Relaxed structures from a DFT study of interstitial Mo in HfO2 (P21/c)

They can include metastable forms and reference structures, such as a clean host or a free molecule. Learned potentials proposed many of the starting structures, and made any amorphous part.

A periodic cell (Hf48MoO96, charge -2), relaxed in HSE06:
145
Lattice="-4.2489 10.3633 -5.2169 4.2489 10.3633 5.2169 11.0918 -5.1816 -5.2374" pbc="T T T"
Hf 7.772 5.396 -8.959
O 6.292 6.543 -7.992
O 6.794 3.791 -7.786
O 6.637 9.051 -7.702
O 3.691 6.374 -7.112
O 8.443 0.822 -7.001
O 8.514 6.055 -7.026
O 8.48 11.228 -7.012
Hf 5.287 5.024 -6.762
Hf 5.056 10.138 -6.732
Hf 7.315 2.373 -6.32
Hf 2.115 7.528 -6.26
Hf 7.385 7.602 -6.327
O 4.051 3.238 -6.211
O 8.998 -1.742 -6.009
O 9.072 3.43 -6.049
O -1.232 8.688 -6.01
O 3.855 8.705 -5.96
O 9.088 8.662 -6.023
Mo 3.043 5.036 -5.58
O 10.86 -3.926 -5.366
O 5.929 6.524 -5.35
O 0.601 11.638 -5.359
O 10.853 11.622 -5.352
O 5.755 1.238 -5.338
O 10.844 1.238 -5.28
O 10.894 6.446 -5.35
O 5.734 11.615 -5.342
O 0.392 6.488 -5.209
O 6.347 3.907 -5.139
O 1.075 9.132 -5.109
O 6.226 9.116 -5.12
O 8.062 1.71 -4.416
O 2.867 6.895 -4.4
O 8.137 6.907 -4.407
O -2.16 12.099 -4.429
O 2.902 12.07 -4.449
O 8.042 12.101 -4.398
Hf 4.652 2.839 -4.214
Hf 4.646 7.96 -4.173
Hf 4.631 13.145 -4.186
Hf 9.718 -2.408 -4.126
Hf 9.756 2.806 -4.121
Hf -0.48 8.013 -4.102
Hf 9.818 7.991 -4.134
Hf -0.447 13.186 -4.145
Hf 9.793 13.165 -4.139
Hf 6.855 0.216 -3.702
Hf 11.968 0.211 -3.675
Hf 6.895 5.414 -3.725
Hf 12.001 5.398 -3.701
Hf 1.758 10.571 -3.702
Hf 6.882 10.556 -3.717
Hf 11.995 10.58 -3.704
O 3.347 4.281 -3.468
Hf 1.557 5.43 -3.544
O 8.575 -0.881 -3.404
O 8.605 4.319 -3.42
O 3.453 9.449 -3.395
O 8.622 9.493 -3.445
O -1.595 9.565 -3.409
O 3.47 14.675 -3.43
O 8.679 14.688 -3.401
Hf 6.925 15.682 -3.424
O 5.296 1.366 -2.753
O 5.277 6.488 -2.756
O 5.289 11.611 -2.756
O 10.415 1.351 -2.704
O 10.438 6.498 -2.727
O 0.212 11.717 -2.731
O 10.406 11.676 -2.735
O 5.265 16.915 -2.726
O 0.068 6.593 -2.59
O 5.683 14.035 -2.625
O 5.757 -1.313 -2.524
O 5.747 3.874 -2.549
O 10.913 3.855 -2.503
O 5.78 8.979 -2.53
O 10.915 9.008 -2.507
O 0.694 9.05 -2.473
O 0.685 14.219 -2.507
O 0.611 3.851 -2.438
O 2.496 0.892 -1.829
O 7.6 0.888 -1.824
O 7.599 6.041 -1.82
O 12.749 6.048 -1.831
O 2.471 6.078 -1.773
O 7.582 11.131 -1.815
O 2.519 11.239 -1.816
O 2.527 16.428 -1.799
Hf 4.205 4.985 -1.555
Hf 4.21 -0.207 -1.546
Hf 9.348 4.973 -1.503
Hf 4.226 10.124 -1.544
Hf 9.344 10.132 -1.542
Hf -0.879 10.161 -1.509
Hf -0.869 15.353 -1.527
Hf 4.356 15.36 -1.508
Hf -0.944 4.955 -1.447
Hf 1.319 2.377 -1.079
Hf 6.409 2.389 -1.125
Hf 11.546 2.399 -1.074
Hf 6.442 7.547 -1.103
Hf 11.534 7.502 -1.058
Hf 6.442 12.685 -1.148
Hf 1.371 12.761 -1.096
Hf 1.352 17.916 -1.088
Hf 1.296 7.582 -1.027
O 3.029 3.489 -0.816
O 8.132 3.468 -0.839
O 13.286 3.452 -0.816
O 3.029 8.646 -0.782
O 8.157 8.629 -0.832
O 3.085 13.831 -0.796
O 4.858 6.434 -0.139
O 9.924 6.466 -0.138
O 4.862 11.595 -0.124
O 5.348 3.938 0.083
O 10.466 3.926 0.09
O 0.246 9.109 0.142
O 5.357 9.097 0.092
O 10.471 9.104 0.096
O 0.292 14.303 0.111
O 5.406 14.259 0.133
O 0.247 19.486 0.088
O 0.217 3.912 0.154
O 2.064 6.907 0.84
O 7.163 6.923 0.795
O 12.284 6.857 0.776
O 2.083 12.091 0.806
O 7.187 12.085 0.766
O 2.004 17.334 0.857
Hf 3.799 7.981 1.083
Hf 8.914 7.983 1.064
Hf 3.784 13.171 1.072
Hf 6.052 5.395 1.537
Hf 6.009 10.589 1.499
O 2.609 4.309 1.814
O 2.623 9.49 1.806
O 7.71 9.499 1.785
O 2.628 14.698 1.819
O 4.449 6.517 2.493
O 4.445 11.702 2.483
O 4.93 9.025 2.705
Hf 3.367 10.139 3.693

A periodic cell (Hf48MoO96, charge -1, net moment 1 μB), relaxed in HSE06:
145
Lattice="-4.2489 10.3633 -5.2169 4.2489 10.3633 5.2169 11.0918 -5.1816 -5.2374" pbc="T T T"
Hf 7.75 5.399 -8.928
O 6.173 6.514 -7.968
O 6.658 9.023 -7.762
O 6.645 3.853 -7.746
O 8.487 11.244 -7.061
O 8.463 0.866 -7.026
O 3.36 6.043 -7.03
O 8.478 6.049 -7.04
Hf 5.086 4.97 -6.768
Hf 5.091 10.143 -6.784
Hf 7.275 2.372 -6.33
Hf 2.181 7.554 -6.312
Hf 7.321 7.565 -6.336
O 9.036 -1.736 -6.063
O 8.954 3.456 -6.056
O 3.917 8.621 -6.073
O 3.925 3.46 -6.033
O -1.206 8.647 -6.027
O 9.006 8.668 -6.047
O 10.852 -3.921 -5.353
O 5.737 6.435 -5.37
O 5.755 11.622 -5.381
O 10.851 11.636 -5.358
O 5.701 1.244 -5.339
O 10.855 1.238 -5.346
O 0.611 6.451 -5.323
O 10.67 6.473 -5.302
O 0.624 11.61 -5.314
O 6.224 9.12 -5.181
O 11.15 3.827 -5.089
O 6.207 3.926 -5.12
O 1.111 9.111 -5.1
O 7.989 1.7 -4.442
O 2.942 6.895 -4.438
O 7.992 6.949 -4.404
O -2.169 12.081 -4.412
O 2.951 12.057 -4.439
O 8.067 12.096 -4.448
Hf 9.772 -2.374 -4.162
Hf 4.685 7.95 -4.201
Hf 9.779 13.182 -4.158
Hf 4.645 2.805 -4.131
Hf 9.688 2.762 -4.131
Hf -0.465 7.996 -4.127
Hf 9.762 7.991 -4.134
Hf -0.443 13.159 -4.113
Hf 4.652 13.172 -4.149
Hf 6.931 10.575 -3.776
Hf 6.846 0.194 -3.704
Hf 12.009 0.23 -3.737
Hf 11.796 5.343 -3.686
Hf 1.756 5.417 -3.688
Hf 6.87 5.39 -3.714
Hf 1.78 10.57 -3.686
Hf 11.987 10.587 -3.714
Hf 6.868 15.763 -3.699
O 8.589 -0.863 -3.452
O 3.521 9.469 -3.477
O 8.634 9.541 -3.451
O 3.466 4.314 -3.413
O 8.575 4.317 -3.429
O -1.62 9.502 -3.4
O 3.474 14.657 -3.402
O 8.585 14.674 -3.429
O 10.424 1.307 -2.757
O 5.39 11.698 -2.802
O 5.295 1.327 -2.719
O 5.287 6.49 -2.746
O 0.198 6.55 -2.704
O 10.302 6.565 -2.666
O 0.227 11.668 -2.679
O 10.413 11.707 -2.741
O 5.3 16.877 -2.713
O 5.92 8.944 -2.626
O 5.775 -1.338 -2.499
O 5.775 3.832 -2.503
O 10.816 3.811 -2.473
O 0.684 3.86 -2.492
O 0.703 9.048 -2.484
O 10.925 9.045 -2.51
O 0.667 14.188 -2.49
O 5.781 14.207 -2.497
O 2.687 11.318 -1.856
O 2.495 0.872 -1.826
O 7.615 0.867 -1.828
O 7.584 5.985 -1.806
O 12.662 6.011 -1.783
O 2.504 6.077 -1.804
O 7.612 11.208 -1.823
O 2.501 16.412 -1.796
Hf 4.444 10.131 -1.72
Hf 4.2 -0.212 -1.538
Hf -0.895 4.982 -1.518
Hf 4.212 4.967 -1.527
Hf 9.312 4.967 -1.503
Hf -0.884 10.14 -1.484
Hf 9.335 10.139 -1.536
Hf -0.881 15.331 -1.531
Hf 4.213 15.316 -1.513
Hf 1.332 2.377 -1.09
Hf 6.431 2.362 -1.091
Hf 11.558 2.373 -1.116
Hf 6.46 7.525 -1.114
Hf 1.325 7.597 -1.059
Hf 11.545 7.553 -1.1
Hf 6.473 12.747 -1.095
Hf 1.32 17.929 -1.099
Hf 1.301 12.688 -0.993
O 8.211 8.583 -0.852
O 3.103 8.679 -0.852
O 8.146 3.447 -0.805
O 3.055 3.454 -0.797
O 13.267 3.468 -0.806
O 3.034 13.82 -0.778
O 4.931 11.626 -0.156
O 4.882 6.423 -0.117
O 9.985 6.422 -0.089
O 5.541 9.051 0.018
O 0.253 3.921 0.105
O 5.361 3.91 0.116
O 10.46 3.919 0.118
O 10.469 9.098 0.107
O 0.221 14.315 0.105
O 5.371 14.32 0.103
O 0.242 19.485 0.095
Mo 2.819 10.612 0.162
O 2.099 6.927 0.78
O 7.203 6.862 0.792
O 12.292 6.914 0.801
O 7.186 12.094 0.802
O 2.049 17.304 0.806
Hf 3.848 8.038 1.028
O 1.909 12.321 1.021
Hf 8.889 7.975 1.076
Hf 3.784 13.22 1.098
Hf 6.003 5.384 1.53
Hf 5.972 10.565 1.479
O 2.627 4.316 1.792
O 7.721 9.489 1.787
O 2.663 14.785 1.789
O 2.466 9.398 1.886
O 4.463 6.533 2.492
O 4.427 11.713 2.496
O 4.906 9.054 2.686
Hf 3.316 10.162 3.693

A periodic cell (Hf48MoO96, charge +5, net moment 1 μB), relaxed in HSE06:
145
Lattice="-4.2489 10.3633 -5.2169 4.2489 10.3633 5.2169 11.0918 -5.1816 -5.2374" pbc="T T T"
Hf 7.726 5.048 -8.123
O 6.236 6.438 -7.873
O 6.642 9.023 -7.701
O 6.362 3.723 -7.57
O 8.51 11.282 -7.086
O 8.46 0.873 -7.033
O 3.318 6.069 -7.045
O 8.691 6.305 -6.961
Hf 5.075 10.145 -6.719
O 8.769 3.764 -6.621
Hf 4.923 4.974 -6.64
Hf 7.255 2.327 -6.295
Hf 2.215 7.571 -6.313
Hf 7.28 7.632 -6.228
O 9.07 -1.766 -6.01
O 3.924 8.638 -6.025
O -1.261 8.808 -5.973
O 3.842 3.464 -5.946
O 8.967 8.757 -5.937
Mo -2.453 10.244 -5.437
O 0.658 11.623 -5.359
O 5.746 1.246 -5.313
O 10.8 1.253 -5.343
O 5.727 6.442 -5.307
O 0.605 6.48 -5.337
O 10.91 6.463 -5.326
O 5.75 11.619 -5.337
O 10.849 11.615 -5.34
O 1.114 9.102 -5.173
O 6.197 3.921 -5.062
O 6.202 9.107 -5.072
O 8.12 1.775 -4.485
O -2.121 11.908 -4.535
O 2.935 6.897 -4.434
O 8.048 6.911 -4.398
O 8.034 12.049 -4.428
O 2.955 12.096 -4.431
Hf 9.777 -2.419 -4.112
Hf 4.65 2.807 -4.114
Hf -0.379 7.914 -4.135
Hf 4.646 7.976 -4.104
Hf 9.751 8.016 -4.114
Hf 9.654 13.134 -4.077
Hf -0.417 13.189 -4.148
Hf 4.674 13.175 -4.141
Hf 9.835 2.768 -4.047
Hf 6.957 0.22 -3.756
O -1.55 9.697 -3.753
Hf 11.972 0.176 -3.684
Hf 1.783 5.394 -3.71
Hf 6.886 5.389 -3.692
Hf 11.986 5.429 -3.742
Hf 1.799 10.598 -3.727
Hf 6.842 10.563 -3.659
Hf 11.973 10.56 -3.707
Hf 6.849 15.761 -3.726
O 8.646 -0.885 -3.451
O 8.639 4.304 -3.473
O 3.462 4.293 -3.39
O 3.469 9.494 -3.42
O 8.558 9.475 -3.363
O 3.484 14.685 -3.428
O 8.518 14.655 -3.376
O 5.356 1.325 -2.745
O 10.428 1.339 -2.704
O 0.184 6.518 -2.721
O 5.311 6.508 -2.71
O 10.432 6.511 -2.749
O 0.218 11.726 -2.737
O 5.285 11.692 -2.72
O 10.416 11.663 -2.73
O 5.291 16.899 -2.732
O 5.892 -1.333 -2.559
O 5.784 3.844 -2.485
O 10.965 3.844 -2.514
O 0.643 3.942 -2.522
O 0.62 9.028 -2.543
O 10.9 9.034 -2.512
O 5.789 14.206 -2.513
O 0.662 14.258 -2.508
O 5.76 9.033 -2.446
O 7.632 0.872 -1.853
O 12.718 6.119 -1.901
O 7.629 6.044 -1.806
O 2.499 6.057 -1.826
O 2.473 11.226 -1.82
O 7.621 11.267 -1.804
O 2.528 16.44 -1.817
O 2.542 0.901 -1.689
Hf 4.485 -0.181 -1.636
Hf 4.258 15.336 -1.554
Hf -0.957 4.978 -1.518
Hf 4.236 4.98 -1.538
Hf 9.356 4.986 -1.55
Hf 9.312 10.148 -1.523
Hf 4.188 10.156 -1.517
Hf -0.726 10.269 -1.494
Hf -0.926 15.309 -1.512
Hf 1.28 2.585 -1.164
Hf 6.497 2.413 -1.094
Hf 11.557 2.371 -1.08
Hf 1.286 7.514 -1.129
Hf 6.452 7.545 -1.084
Hf 11.539 7.594 -1.094
Hf 6.407 12.725 -1.085
Hf 1.369 12.796 -1.091
Hf 1.29 17.777 -1.074
O 3.036 3.485 -0.78
O 8.198 3.463 -0.831
O 13.333 3.477 -0.75
O 2.984 8.632 -0.837
O 8.134 8.669 -0.774
O 3.06 13.853 -0.824
O -0.022 1.118 -0.252
O 4.864 6.429 -0.116
O 10.003 6.457 -0.132
O 4.877 11.608 -0.129
O 0.257 3.873 0.128
O 5.358 3.923 0.116
O 10.488 3.932 0.083
O 0.128 9.095 0.073
O 10.493 9.107 0.087
O 0.242 14.287 0.11
O 5.355 14.309 0.097
O 5.299 9.083 0.225
O 0.393 19.436 0.423
O 2.017 6.849 0.744
O 12.368 6.836 0.758
O 7.188 6.905 0.793
O 2.111 12.068 0.772
O 7.177 12.053 0.85
O 2.11 17.269 0.795
Hf 3.694 7.903 0.976
Hf 8.897 7.988 1.062
Hf 3.787 13.195 1.061
Hf 6.031 5.404 1.509
Hf 5.998 10.581 1.499
O 2.569 4.231 1.835
O 2.692 9.48 1.81
O 2.582 14.663 1.823
O 7.742 9.491 1.877
O 4.526 11.78 2.445
O 4.459 6.63 2.492
O 5.112 9.316 3.218
Hf 3.215 10.196 3.664

A periodic cell (Hf48MoO96, charge +6), relaxed in HSE06:
145
Lattice="-4.2489 10.3633 -5.2169 4.2489 10.3633 5.2169 11.0918 -5.1816 -5.2374" pbc="T T T"
Hf 7.68 5.278 -8.814
O 6.155 6.506 -7.913
O 6.63 3.822 -7.724
O 6.617 9.034 -7.68
O 8.494 0.835 -7.051
O 3.355 6.041 -7.034
O 8.46 6.011 -7
O 8.486 11.234 -7.047
Hf 5.066 4.991 -6.752
Hf 5.072 10.164 -6.705
Hf 7.383 2.374 -6.364
Hf 2.211 7.561 -6.34
Hf 7.317 7.573 -6.304
O 9.08 3.41 -6.053
O 9.061 8.639 -6.061
O 9.054 -1.752 -5.99
O 3.919 8.619 -6.045
O -1.267 8.762 -6.015
O 3.937 3.459 -5.947
O 5.777 1.273 -5.381
O 0.626 6.362 -5.354
O 10.869 6.437 -5.358
O 10.851 11.589 -5.355
O 10.725 -4.049 -5.253
O 10.849 1.217 -5.327
O 5.745 6.441 -5.319
O 0.594 11.616 -5.347
O 5.701 11.62 -5.312
O 6.348 3.965 -5.175
O 1.096 9.079 -5.141
O 6.224 9.117 -5.1
O 11.263 -1.295 -4.987
O 2.959 6.89 -4.452
O 8.02 1.744 -4.42
O 8.064 6.955 -4.415
O -2.153 12.012 -4.357
O 2.88 12.124 -4.424
O 8.028 12.057 -4.425
Hf 4.993 2.794 -4.272
Hf 4.689 7.995 -4.156
Hf 9.795 7.997 -4.16
Hf 9.761 2.798 -4.123
Hf -0.503 8.036 -4.148
Hf -0.383 13.132 -4.089
Hf 9.732 13.114 -4.121
Hf 4.617 13.155 -4.139
Hf 9.619 -2.385 -4.011
Hf 12.001 10.554 -3.751
Hf 6.884 0.207 -3.702
Hf 11.974 0.225 -3.65
Hf 6.945 5.442 -3.716
Hf 11.941 5.37 -3.71
Hf 1.697 5.593 -3.722
Hf 1.777 10.556 -3.709
Hf 6.874 10.564 -3.69
Hf 6.853 15.73 -3.698
O 3.485 9.494 -3.45
O 3.452 14.726 -3.485
O 8.561 -0.847 -3.388
O 3.448 4.168 -3.417
O 8.629 4.337 -3.443
O -1.671 9.458 -3.37
O 8.614 9.503 -3.42
O 8.57 14.644 -3.397
Mo 2.325 2.801 -2.882
O 5.313 1.361 -2.758
O 10.47 11.673 -2.757
O 10.397 1.335 -2.704
O 0.179 6.534 -2.721
O 5.296 6.501 -2.732
O 10.432 6.515 -2.736
O 0.196 11.707 -2.718
O 5.32 11.712 -2.729
O 5.297 16.9 -2.745
O 5.792 3.882 -2.57
O 5.767 -1.323 -2.516
O 10.912 3.847 -2.49
O 0.667 9.042 -2.516
O 5.787 9.026 -2.506
O 10.947 9.023 -2.537
O 0.693 14.213 -2.536
O 5.744 14.234 -2.403
O 0.89 3.89 -2.274
O 2.57 1.174 -1.927
O 2.551 6.078 -1.87
O 12.771 6.094 -1.852
O 2.459 16.473 -1.868
O 7.575 0.85 -1.792
O 7.614 6.049 -1.815
O 2.521 11.252 -1.847
O 7.637 11.258 -1.768
Hf 4.128 15.432 -1.662
Hf 4.206 10.136 -1.564
Hf 9.363 10.138 -1.572
Hf 4.288 -0.224 -1.53
Hf -0.961 4.987 -1.463
Hf 9.335 4.966 -1.523
Hf 4.31 5.084 -1.528
Hf -0.888 10.142 -1.498
Hf -0.89 15.33 -1.542
Hf 11.495 2.348 -1.079
Hf 6.454 2.386 -1.111
O 3.019 3.357 -1.138
Hf 1.304 7.573 -1.081
Hf 6.482 7.576 -1.113
Hf 11.542 7.555 -1.11
Hf 1.318 12.726 -1.128
Hf 6.442 12.739 -1.143
Hf 1.287 17.945 -1.065
O 13.222 3.427 -0.791
O 8.153 3.45 -0.833
O 3.01 8.653 -0.812
O 8.16 8.672 -0.814
O 3.156 13.833 -0.826
Hf 1.036 2.341 -0.598
O 9.971 6.447 -0.131
O 4.877 6.451 -0.127
O 4.969 11.555 -0.134
O 5.254 3.941 0.055
O 10.442 3.908 0.134
O 5.316 9.035 0.085
O 0.246 9.087 0.122
O 10.477 9.123 0.081
O 0.308 14.273 0.085
O 0.206 19.413 0.133
O 5.592 14.027 0.571
O 2.079 12.009 0.736
O 2.054 6.873 0.773
O 7.17 6.947 0.791
O 12.235 6.892 0.811
O 2.096 17.236 0.759
O 7.233 12.135 0.93
Hf 8.912 7.99 1.041
Hf 3.661 13.124 1.005
Hf 3.712 7.961 1.059
Hf 5.971 5.443 1.477
Hf 5.932 10.362 1.457
O 2.617 4.272 1.712
O 2.61 9.489 1.829
O 7.712 9.553 1.805
O 2.718 14.662 1.844
O 4.731 11.939 2.432
O 4.415 6.557 2.483
O 4.913 9.117 2.736
Hf 3.229 10.039 3.739

A periodic cell (Hf48MoO96, charge +4, net moment 2 μB), relaxed in HSE06:
145
Lattice="-4.2489 10.3633 -5.2169 4.2489 10.3633 5.2169 11.0918 -5.1816 -5.2374" pbc="T T T"
Hf 7.685 5.313 -8.839
O 6.155 6.511 -7.908
O 6.637 3.832 -7.723
O 6.63 9.033 -7.68
O 8.495 0.864 -7.061
O 3.356 6.045 -7.028
O 8.461 6.02 -7.002
O 8.487 11.232 -7.042
Hf 5.068 4.98 -6.744
Hf 5.08 10.158 -6.713
Hf 7.361 2.374 -6.347
Hf 2.205 7.567 -6.33
Hf 7.312 7.566 -6.3
O 9.052 8.637 -6.056
O 9.038 -1.734 -5.995
O 3.941 3.443 -6
O 9.064 3.431 -6.04
O 3.918 8.628 -6.037
O -1.256 8.729 -6.015
O 5.778 1.267 -5.37
O 10.876 6.443 -5.36
O 10.846 11.6 -5.356
O 10.752 -4.024 -5.257
O 10.854 1.227 -5.327
O 0.631 6.352 -5.348
O 5.741 6.439 -5.317
O 0.61 11.614 -5.344
O 5.717 11.619 -5.318
O 6.308 3.951 -5.153
O 1.092 9.083 -5.128
O 6.224 9.11 -5.098
O 11.269 -1.296 -4.995
O 8.043 1.725 -4.427
O 2.943 6.927 -4.439
O 8.064 6.934 -4.415
O 2.902 12.108 -4.426
O 8.037 12.068 -4.427
O -2.169 12.029 -4.349
Hf 4.898 2.788 -4.232
Hf 9.789 7.993 -4.158
Hf 9.762 2.8 -4.127
Hf -0.5 8.036 -4.142
Hf 4.68 7.994 -4.144
Hf -0.414 13.131 -4.117
Hf 9.742 13.133 -4.126
Hf 4.628 13.156 -4.134
Hf 9.661 -2.387 -4.038
Hf 6.887 0.203 -3.704
Hf 11.978 0.221 -3.664
Hf 6.921 5.425 -3.71
Hf 11.957 5.378 -3.708
Hf 1.715 5.579 -3.693
Hf 1.771 10.563 -3.707
Hf 6.878 10.565 -3.696
Hf 11.988 10.571 -3.738
Hf 6.863 15.737 -3.695
O 3.478 4.271 -3.452
O 3.448 14.704 -3.469
O 8.572 -0.862 -3.388
O 8.618 4.323 -3.433
O -1.668 9.468 -3.374
O 3.484 9.499 -3.437
O 8.614 9.498 -3.428
O 8.581 14.66 -3.409
Mo 2.261 2.789 -2.976
O 5.335 1.337 -2.755
O 10.449 11.683 -2.751
O 10.408 1.336 -2.708
O 5.298 6.498 -2.727
O 10.434 6.515 -2.739
O 0.174 6.573 -2.719
O 0.194 11.716 -2.725
O 5.322 11.705 -2.727
O 5.298 16.891 -2.744
O 5.776 -1.328 -2.515
O 5.796 3.858 -2.546
O 10.915 3.85 -2.49
O 5.786 9.024 -2.504
O 10.933 9.024 -2.53
O 0.67 9.064 -2.503
O 0.691 14.212 -2.531
O 5.747 14.227 -2.409
O 0.775 3.974 -2.307
O 2.588 1.067 -1.922
O 2.544 6.114 -1.852
O 2.468 16.464 -1.87
O 7.602 0.86 -1.802
O 7.619 6.045 -1.82
O 12.772 6.094 -1.847
O 7.635 11.236 -1.797
O 2.523 11.263 -1.841
Hf 9.356 10.135 -1.56
Hf 4.139 15.417 -1.645
Hf 4.252 -0.212 -1.545
Hf -0.936 4.985 -1.47
Hf 4.264 5.026 -1.54
Hf 9.334 4.962 -1.525
Hf -0.893 10.15 -1.5
Hf 4.213 10.142 -1.548
Hf -0.889 15.326 -1.54
Hf 6.455 2.374 -1.11
Hf 11.515 2.356 -1.083
O 2.965 3.387 -1.07
Hf 1.305 7.584 -1.078
Hf 6.463 7.557 -1.11
Hf 11.549 7.558 -1.106
Hf 1.328 12.736 -1.121
Hf 6.455 12.718 -1.129
Hf 1.296 17.939 -1.073
O 13.24 3.447 -0.801
O 8.156 3.453 -0.822
O 3.012 8.671 -0.798
O 8.16 8.654 -0.821
O 3.149 13.841 -0.8
Hf 1.107 2.364 -0.703
O 4.864 6.436 -0.129
O 9.983 6.435 -0.134
O 4.947 11.555 -0.117
O 5.263 3.929 0.059
O 10.451 3.908 0.136
O 5.333 9.035 0.092
O 0.242 9.098 0.128
O 10.474 9.113 0.084
O 0.292 14.28 0.088
O 0.22 19.425 0.13
O 5.593 14.03 0.525
O 2.052 6.891 0.788
O 7.179 6.908 0.775
O 12.249 6.895 0.807
O 2.08 12.033 0.753
O 7.29 12.033 0.829
O 2.091 17.239 0.759
Hf 8.912 7.976 1.043
Hf 3.732 7.968 1.065
Hf 3.671 13.152 1.057
Hf 5.966 5.426 1.473
Hf 5.97 10.393 1.476
O 2.623 4.289 1.732
O 2.619 9.501 1.827
O 7.712 9.476 1.804
O 2.656 14.67 1.839
O 4.42 6.544 2.483
O 4.67 11.897 2.478
O 4.914 9.091 2.73
Hf 3.271 10.073 3.734

A periodic cell (Hf48MoO96, charge +3, net moment 1 μB), relaxed in HSE06:
145
Lattice="-4.2489 10.3633 -5.2169 4.2489 10.3633 5.2169 11.0918 -5.1816 -5.2374" pbc="T T T"
Hf 7.691 5.336 -8.853
O 6.155 6.514 -7.902
O 6.639 3.838 -7.724
O 6.638 9.033 -7.686
O 8.491 0.873 -7.059
O 3.356 6.044 -7.022
O 8.463 6.026 -7.003
O 8.487 11.232 -7.042
Hf 5.072 4.978 -6.741
Hf 5.084 10.158 -6.721
Hf 7.354 2.379 -6.342
Hf 2.205 7.568 -6.324
Hf 7.31 7.565 -6.299
O 9.049 8.638 -6.055
O 9.026 -1.725 -5.996
O 3.937 3.439 -6.012
O 9.059 3.442 -6.036
O 3.92 8.633 -6.036
O -1.246 8.71 -6.009
O 5.78 1.267 -5.369
O 10.879 6.448 -5.36
O 10.847 11.606 -5.358
O 10.747 -4.019 -5.251
O 10.854 1.241 -5.329
O 0.637 6.35 -5.344
O 5.739 6.441 -5.314
O 0.614 11.613 -5.344
O 5.724 11.621 -5.322
O 6.293 3.949 -5.147
O 1.094 9.083 -5.122
O 6.225 9.111 -5.101
O 11.269 -1.281 -5.015
O 8.05 1.725 -4.427
O 2.939 6.941 -4.429
O 8.063 6.929 -4.416
O 2.91 12.104 -4.427
O 8.043 12.073 -4.431
O -2.174 12.035 -4.349
Hf 4.855 2.789 -4.226
Hf 9.787 7.994 -4.157
Hf 9.685 -2.387 -4.055
Hf 9.765 2.804 -4.129
Hf -0.497 8.032 -4.135
Hf 4.678 7.998 -4.14
Hf -0.435 13.128 -4.127
Hf 9.749 13.144 -4.131
Hf 4.633 13.159 -4.134
Hf 6.889 0.205 -3.705
Hf 11.98 0.22 -3.677
Hf 6.911 5.421 -3.707
Hf 11.968 5.388 -3.707
Hf 1.729 5.562 -3.686
Hf 1.769 10.568 -3.705
Hf 6.881 10.57 -3.7
Hf 11.986 10.576 -3.733
Hf 6.867 15.742 -3.694
O 3.504 4.314 -3.459
O 3.448 14.695 -3.46
O 8.579 -0.863 -3.393
O 8.613 4.322 -3.43
O -1.665 9.471 -3.375
O 3.485 9.504 -3.433
O 8.612 9.498 -3.43
O 8.583 14.665 -3.41
Mo 2.254 2.775 -2.979
O 5.335 1.332 -2.753
O 10.443 11.689 -2.751
O 10.413 1.339 -2.712
O 5.301 6.505 -2.724
O 10.433 6.517 -2.74
O 0.177 6.579 -2.716
O 0.194 11.719 -2.726
O 5.322 11.705 -2.727
O 5.299 16.889 -2.741
O 5.786 -1.33 -2.512
O 5.8 3.854 -2.538
O 10.914 3.853 -2.491
O 5.788 9.029 -2.504
O 10.925 9.027 -2.525
O 0.673 9.069 -2.498
O 0.69 14.213 -2.526
O 0.728 3.976 -2.351
O 5.749 14.225 -2.413
O 2.581 1.016 -1.905
O 2.475 16.46 -1.87
O 7.609 0.865 -1.805
O 7.621 6.05 -1.822
O 2.533 6.107 -1.835
O 12.766 6.09 -1.841
O 7.636 11.236 -1.813
O 2.523 11.266 -1.836
Hf 9.353 10.139 -1.556
Hf 4.145 15.409 -1.633
Hf 4.245 -0.22 -1.546
Hf -0.932 4.984 -1.471
Hf 4.254 5.013 -1.543
Hf 9.334 4.963 -1.527
Hf 4.216 10.145 -1.542
Hf -0.893 10.155 -1.502
Hf -0.889 15.327 -1.54
Hf 6.452 2.373 -1.109
Hf 11.528 2.362 -1.087
Hf 1.307 7.587 -1.075
Hf 6.457 7.557 -1.106
Hf 11.551 7.559 -1.102
Hf 1.335 12.743 -1.113
Hf 6.456 12.712 -1.118
Hf 1.3 17.938 -1.077
O 2.963 3.396 -1.046
Hf 1.132 2.364 -0.778
O 8.156 3.457 -0.819
O 13.251 3.457 -0.806
O 3.017 8.671 -0.798
O 8.158 8.655 -0.819
O 3.146 13.847 -0.787
O 4.863 6.437 -0.128
O 9.986 6.432 -0.134
O 4.929 11.565 -0.113
O 5.269 3.925 0.062
O 10.455 3.91 0.135
O 5.339 9.047 0.093
O 0.242 9.106 0.128
O 10.47 9.113 0.088
O 0.284 14.286 0.092
O 0.232 19.431 0.128
O 5.599 14.039 0.499
O 2.053 6.902 0.796
O 7.184 6.893 0.768
O 12.252 6.901 0.811
O 2.083 12.049 0.764
O 7.311 11.969 0.795
O 2.09 17.238 0.764
Hf 8.911 7.974 1.048
Hf 3.744 7.978 1.071
Hf 3.695 13.162 1.081
Hf 5.965 5.418 1.474
Hf 5.989 10.429 1.485
O 2.626 4.299 1.738
O 7.708 9.439 1.82
O 2.623 9.509 1.823
O 2.633 14.668 1.842
O 4.423 6.538 2.482
O 4.622 11.86 2.51
O 4.916 9.076 2.729
Hf 3.296 10.096 3.732
